Relaxed structures: GaSb/In0.125Ga0.875As0.4375Sb0.5625 on GaSb(001)

Each layer is strained to the substrate's lattice, and an alloy is one quasirandom cell.

Bulk In0.125Ga0.875As0.4375Sb0.5625, strained in its (001) plane (7 As, 14 Ga, 2 In and 9 Sb atoms), relaxed in r2SCAN+rVV10:
32
Lattice="8.6394 0 0 0 8.6394 0 0 0 11.6394" pbc="T T T"
Ga 4.324 4.186 0.596
Ga 4.253 0.128 0.735
Ga 8.617 4.302 0.687
In 0.091 0.023 0.858
Sb 2.18 4.206 2.146
Sb 6.44 4.283 2.224
Sb 6.364 0.021 2.312
As 2.303 0.136 2.253
In 2.286 6.563 3.662
Ga 2.194 2.086 3.759
Ga 6.461 2.15 3.832
Ga 6.342 6.471 3.75
As 0.015 2.109 5.121
As 4.313 2.142 5.149
As 4.389 6.507 5.232
Sb 8.566 6.501 5.186
Ga 4.324 4.304 6.418
Ga 0 4.181 6.501
Ga 4.337 0.03 6.57
Ga 8.627 0.112 6.64
As 2.188 0.037 7.938
Sb 2.201 4.295 7.938
As 6.451 0.048 7.962
Sb 6.439 4.281 7.968
Ga 2.18 6.581 9.303
Ga 6.456 6.596 9.337
Ga 2.279 2.07 9.399
Ga 6.35 2.052 9.426
Sb 8.636 2.184 10.781
Sb 0.015 6.461 10.809
As 4.31 2.099 10.856
Sb 4.298 6.528 10.887

A superlattice of the two layers (11 As, 44 Ga, 4 In and 37 Sb atoms), relaxed in r2SCAN:
96
Lattice="8.6394 0 0 0 8.6394 0 0 0 35.7883" pbc="T T T"
Ga 4.347 0.029 0.755
Ga 8.628 0.112 0.787
Ga 0.013 4.205 0.773
Ga 4.322 4.293 0.778
Sb 2.173 0.015 2.274
Sb 6.48 0.04 2.314
Sb 2.166 4.3 2.3
Sb 6.488 4.278 2.296
Ga 2.183 2.151 3.829
Ga 2.157 6.484 3.794
Ga 6.491 6.473 3.784
Ga 6.466 2.165 3.866
Sb 0.013 2.158 5.346
Sb 0.002 6.479 5.329
Sb 4.325 6.478 5.32
Sb 4.315 2.16 5.38
Ga 0.004 4.322 6.864
Ga 4.318 4.331 6.875
Ga 0.003 8.636 6.862
Ga 4.32 8.626 6.873
Sb 2.157 4.324 8.399
Sb 6.484 4.321 8.393
Sb 2.156 8.633 8.395
Sb 6.486 8.635 8.388
Ga 2.155 2.157 9.921
Ga 6.483 2.154 9.915
Ga 2.153 6.479 9.923
Ga 6.484 6.482 9.916
Sb 4.322 2.15 11.438
Sb 4.32 6.487 11.432
Sb 8.636 6.478 11.447
Sb 8.635 2.159 11.458
Ga 4.328 4.322 12.94
Ga 8.628 4.327 12.983
Ga 0.001 8.63 12.978
Ga 4.313 8.635 12.977
Sb 2.179 4.325 14.462
Sb 6.454 4.336 14.502
Sb 2.156 8.633 14.514
Sb 6.477 8.622 14.499
Ga 2.159 2.185 16
Ga 6.461 2.154 15.993
Ga 2.182 6.452 16.024
Ga 6.45 6.485 16.065
Sb 4.314 2.15 17.527
Sb 8.624 2.231 17.488
Sb 0.014 6.406 17.529
Sb 4.294 6.493 17.623
Ga 4.243 0.051 19.135
Ga 4.329 4.275 19.08
Ga 8.608 4.302 19.102
In 0.086 0.018 19.164
As 2.272 0.119 20.622
Sb 2.161 4.215 20.573
Sb 6.381 0.006 20.68
Sb 6.454 4.299 20.664
Ga 2.19 2.072 22.143
In 2.259 6.573 22.077
Ga 6.457 2.133 22.218
Ga 6.363 6.488 22.17
As 0.012 2.096 23.512
As 4.31 2.13 23.535
As 4.385 6.513 23.62
Sb 8.564 6.504 23.62
Ga 4.324 4.301 24.806
Ga 8.638 4.165 24.901
Ga 4.334 0.029 24.966
Ga 8.629 0.115 25.047
As 2.19 0.039 26.336
Sb 2.203 4.289 26.335
As 6.449 0.052 26.355
Sb 6.438 4.279 26.365
Ga 2.18 6.583 27.697
Ga 6.456 6.605 27.729
Ga 6.35 2.048 27.821
Ga 2.278 2.065 27.798
As 4.311 2.092 29.246
Sb 8.634 2.173 29.181
Sb 0.014 6.474 29.203
Sb 4.3 6.534 29.277
Ga 4.328 4.184 30.603
Ga 8.616 4.306 30.7
Ga 4.255 0.13 30.777
In 0.092 0.023 30.921
Sb 2.187 4.211 32.142
Sb 6.436 4.286 32.224
As 2.313 0.141 32.31
Sb 6.356 0.027 32.376
In 2.311 6.541 33.685
Ga 2.199 2.126 33.786
Ga 6.335 6.444 33.774
Ga 6.458 2.189 33.864
As 0.02 2.154 35.138
As 4.312 2.18 35.194
Sb 8.573 6.483 35.175
As 4.398 6.464 35.283
